Relaxed structures from a DFT study of rutile TiO2 with 1 Si for Ti in 8 formula units; (001) film at -2% biaxial strain

They can include metastable forms, forms that only their symmetry keeps from distorting, and reference structures, such as a clean host or a free molecule. Many lattices were held, and may come from another functional. Learned potentials proposed many of the starting structures, and made any amorphous part.

A crystal, started in the rutile structure (Ti7SiO16), loosely relaxed in PBEsol while clamped as a (001) film:
{"group": "Imm2", "cell": {"a": 6.288, "b": 11.812, "c": 6.325}, "sites": [["O", "4c", 0.1979, 0, 0.998], ["O", "4c", 0.2067, 0.5, 0.0015], ["O", "4d", 0, 0.1126, 0.3117], ["O", "4d", 0, 0.1132, 0.6882], ["O", "4d", 0, 0.3702, 0.3042], ["O", "4d", 0, 0.3753, 0.6958], ["O", "8e", 0.1957, 0.2493, 0.9975], ["Si", "2a", 0, 0, 0.5011], ["Ti", "2b", 0, 0.5, 0.4814], ["Ti", "4d", 0, 0.1238, 0.0141], ["Ti", "4d", 0, 0.2469, 0.5227], ["Ti", "4d", 0, 0.3765, 0.0018]]}

A crystal, started in the rutile structure (Ti7SiO16), relaxed in PBEsol while clamped as a (001) film:
{"group": "C2/m", "cell": {"a": 13.394, "b": 6.288, "c": 6.325, "beta": 118.13}, "sites": [["O", "4g", 0, 0.2068, 0], ["O", "4h", 0, 0.3023, 0.5], ["O", "4i", 0.1124, 0.5, 0.3018], ["O", "4i", 0.1134, 0.5, 0.9267], ["O", "4i", 0.1251, 0, 0.4257], ["O", "4i", 0.1289, 0, 0.8209], ["O", "8j", 0.2493, 0.3043, 0.7475], ["Si", "2b", 0, 0.5, 0], ["Ti", "2c", 0, 0, 0.5], ["Ti", "4i", 0.1233, 0, 0.11], ["Ti", "4i", 0.1239, 0.5, 0.6404], ["Ti", "4i", 0.2466, 0.5, 0.2736]]}

A crystal, started in the rutile structure (Ti7SiO16), relaxed in r2SCAN+rVV10 while clamped as a (001) film:
{"group": "C2/m", "cell": {"a": 13.412, "b": 6.279, "c": 6.303, "beta": 117.99}, "sites": [["O", "4g", 0, 0.2076, 0], ["O", "4h", 0, 0.3021, 0.5], ["O", "4i", 0.1123, 0.5, 0.3016], ["O", "4i", 0.1129, 0.5, 0.926], ["O", "4i", 0.1258, 0, 0.427], ["O", "4i", 0.1285, 0, 0.8215], ["O", "8j", 0.2492, 0.3043, 0.7479], ["Si", "2b", 0, 0.5, 0], ["Ti", "2c", 0, 0, 0.5], ["Ti", "4i", 0.1231, 0, 0.1125], ["Ti", "4i", 0.1238, 0.5, 0.6372], ["Ti", "4i", 0.2461, 0.5, 0.268]]}

A crystal, started in the rutile structure (Ti7SiO16), relaxed in LDA while clamped as a (001) film:
{"group": "C2/m", "cell": {"a": 13.301, "b": 6.24, "c": 6.251, "beta": 118.02}, "sites": [["O", "4g", 0, 0.2072, 0], ["O", "4h", 0, 0.302, 0.5], ["O", "4i", 0.1122, 0.5, 0.3028], ["O", "4i", 0.1137, 0.5, 0.9266], ["O", "4i", 0.1251, 0, 0.4258], ["O", "4i", 0.1293, 0, 0.8214], ["O", "8j", 0.2495, 0.3041, 0.7471], ["Si", "2b", 0, 0.5, 0], ["Ti", "2c", 0, 0, 0.5], ["Ti", "4i", 0.1232, 0, 0.1121], ["Ti", "4i", 0.1241, 0.5, 0.6372], ["Ti", "4i", 0.2466, 0.5, 0.2702]]}
